Relaxed crystal structures

CdSe (F-43m), relaxed in r2SCAN+rVV10:
{"group": "F-43m", "cell": {"a": 6.102}, "sites": [["Cd", "4a", 0, 0, 0], ["Se", "4c", 0.25, 0.25, 0.25]]}

KAgSe (P4/nmm), relaxed in r2SCAN+rVV10:
{"group": "P4/nmm", "origin": 2, "cell": {"a": 4.464, "c": 7.64}, "sites": [["Ag", "2a", 0.75, 0.25, 0], ["Se", "2c", 0.25, 0.25, 0.2192], ["K", "2c", 0.25, 0.25, 0.6599]]}

KCuSe (P63/mmc), relaxed in r2SCAN+rVV10:
{"group": "P6_3/mmc", "cell": {"a": 4.14, "c": 9.516}, "sites": [["K", "2a", 0, 0, 0], ["Cu", "2c", "1/3", "2/3", 0.25], ["Se", "2d", "1/3", "2/3", 0.75]]}

AgCuSe (Cmcm), relaxed in r2SCAN+rVV10:
{"group": "Cmcm", "cell": {"a": 4.058, "b": 7.215, "c": 7.919}, "sites": [["Ag", "4a", 0, 0, 0], ["Cu", "4c", 0, 0.443, 0.25], ["Se", "4c", 0, 0.7734, 0.25]]}

Ag2Se (Cmcm), relaxed in r2SCAN+rVV10:
{"group": "Cmcm", "cell": {"a": 5.036, "b": 7.186, "c": 6.747}, "sites": [["Ag", "4a", 0, 0, 0], ["Ag", "4c", 0, 0.346, 0.25], ["Se", "4c", 0, 0.7292, 0.25]]}

Ag2Se (Cmc21), relaxed in r2SCAN+rVV10:
{"group": "Cmc2_1", "cell": {"a": 4.99, "b": 6.945, "c": 7.006}, "sites": [["Ag", "4a", 0, 0.0387, 0], ["Ag", "4a", 0, 0.3336, 0.3028], ["Se", "4a", 0, 0.2768, 0.707]]}

AgCuSe (C2/m), relaxed in r2SCAN+rVV10:
{"group": "C2/m", "cell": {"a": 7.479, "b": 5.195, "c": 6.011, "beta": 101.24}, "sites": [["Cu", "4e", 0.25, 0.25, 0], ["Se", "4i", 0.1924, 0, 0.2967], ["Ag", "4i", 0.551, 0, 0.2677]]}

AgCuSe (Cmcm), relaxed in r2SCAN+rVV10:
{"group": "Cmcm", "cell": {"a": 5.292, "b": 6.724, "c": 6.327}, "sites": [["Ag", "4c", 0, 0.3375, 0.25], ["Cu", "4a", 0, 0, 0], ["Se", "4c", 0, 0.753, 0.25]]}

Tl3AsSe3 (R3m), relaxed in r2SCAN+rVV10:
{"group": "R3m", "cell": {"a": 9.902, "c": 7.114}, "sites": [["Tl", "9b", 0.1288, -0.1288, 0.557], ["As", "3a", 0, 0, 0.1476], ["Se", "9b", 0.1257, -0.1257, -0.0002]]}

KAg3Se2 (C2/m), relaxed in r2SCAN+rVV10:
{"group": "C2/m", "cell": {"a": 7.372, "b": 4.835, "c": 7.914, "beta": 98.9}, "sites": [["Ag", "2a", 0, 0, 0], ["K", "2c", 0, 0, 0.5], ["Ag", "4i", 0.6461, 0, 0.1541], ["Se", "4i", 0.2996, 0, 0.235]]}

CsAg3Se2 (C2/m), relaxed in r2SCAN+rVV10:
{"group": "C2/m", "cell": {"a": 7.426, "b": 4.874, "c": 8.624, "beta": 98.59}, "sites": [["Ag", "2a", 0, 0, 0], ["Cs", "2c", 0, 0, 0.5], ["Ag", "4i", 0.6467, 0, 0.1383], ["Se", "4i", 0.2994, 0, 0.211]]}

KAg3Se2 (C2/m), relaxed in r2SCAN:
{"group": "C2/m", "cell": {"a": 7.417, "b": 4.858, "c": 8.092, "beta": 99.3}, "sites": [["Ag", "2a", 0, 0, 0], ["K", "2c", 0, 0, 0.5], ["Ag", "4i", 0.6417, 0, 0.1561], ["Se", "4i", 0.2947, 0, 0.2324]]}

Te2Se (C2), relaxed in r2SCAN+rVV10:
{"group": "C2", "cell": {"a": 7.49, "b": 4.457, "c": 5.637, "beta": 91.09}, "sites": [["Se", "2a", 0, 0.231, 0], ["Te", "4c", 0.1342, -0.1329, 0.3271]]}

TlAgSe (P4/nmm), relaxed in r2SCAN:
{"group": "P4/nmm", "origin": 2, "cell": {"a": 4.336, "c": 8.257}, "sites": [["Ag", "2a", 0.75, 0.25, 0], ["Se", "2c", 0.25, 0.25, 0.2108], ["Tl", "2c", 0.25, 0.25, 0.6564]]}

TlAgSe (P4/nmm), relaxed in r2SCAN+rVV10:
{"group": "P4/nmm", "origin": 2, "cell": {"a": 4.286, "c": 8.159}, "sites": [["Ag", "2a", 0.75, 0.25, 0], ["Se", "2c", 0.25, 0.25, 0.2144], ["Tl", "2c", 0.25, 0.25, 0.6507]]}

TlCuSe (P4/nmm), relaxed in r2SCAN:
{"group": "P4/nmm", "origin": 2, "cell": {"a": 4.047, "c": 8.502}, "sites": [["Cu", "2a", 0.75, 0.25, 0], ["Se", "2c", 0.25, 0.25, 0.1754], ["Tl", "2c", 0.25, 0.25, 0.6609]]}

CsTlAg2Se2 (P4mm), relaxed in r2SCAN+rVV10:
{"group": "P4mm", "cell": {"a": 4.446, "c": 8.524}, "sites": [["Ag", "2c", 0.5, 0, 0], ["Se", "1a", 0, 0, 0.1841], ["Se", "1b", 0.5, 0.5, 0.7989], ["Cs", "1b", 0.5, 0.5, 0.374], ["Tl", "1a", 0, 0, 0.7106]]}

CsTlCu2Se2 (P4mm), relaxed in r2SCAN:
{"group": "P4mm", "cell": {"a": 4.251, "c": 8.503}, "sites": [["Cu", "2c", 0.5, 0, 0], ["Se", "1a", 0, 0, 0.1582], ["Se", "1b", 0.5, 0.5, 0.8349], ["Cs", "1b", 0.5, 0.5, 0.3767], ["Tl", "1a", 0, 0, 0.7207]]}

TlAgSe (P63/mmc), relaxed in r2SCAN:
{"group": "P6_3/mmc", "cell": {"a": 4.54, "c": 8.897}, "sites": [["Tl", "2a", 0, 0, 0], ["Ag", "2c", "1/3", "2/3", 0.25], ["Se", "2d", "1/3", "2/3", 0.75]]}

CsTlAg2Se2 (P-3m1), relaxed in r2SCAN+rVV10:
{"group": "P-3m1", "cell": {"a": 4.536, "c": 9.554}, "sites": [["Tl", "1a", 0, 0, 0], ["Cs", "1b", 0, 0, 0.5], ["Se", "2d", "1/3", "2/3", 0.2328], ["Ag", "2d", "1/3", "2/3", 0.7987]]}

CsTlAg2Se2 (P21/m), relaxed in r2SCAN+rVV10:
{"group": "P2_1/m", "cell": {"a": 8.862, "b": 4.486, "c": 8.526, "beta": 95.78}, "sites": [["Ag", "2e", 0.1212, 0.25, -0.0034], ["Ag", "2e", 0.6308, 0.25, 0.0008], ["Se", "2e", 0.8936, 0.25, 0.1949], ["Se", "2e", 0.3951, 0.25, 0.191], ["Cs", "2e", 0.1667, 0.75, 0.3767], ["Tl", "2e", 0.639, 0.75, 0.2875]]}
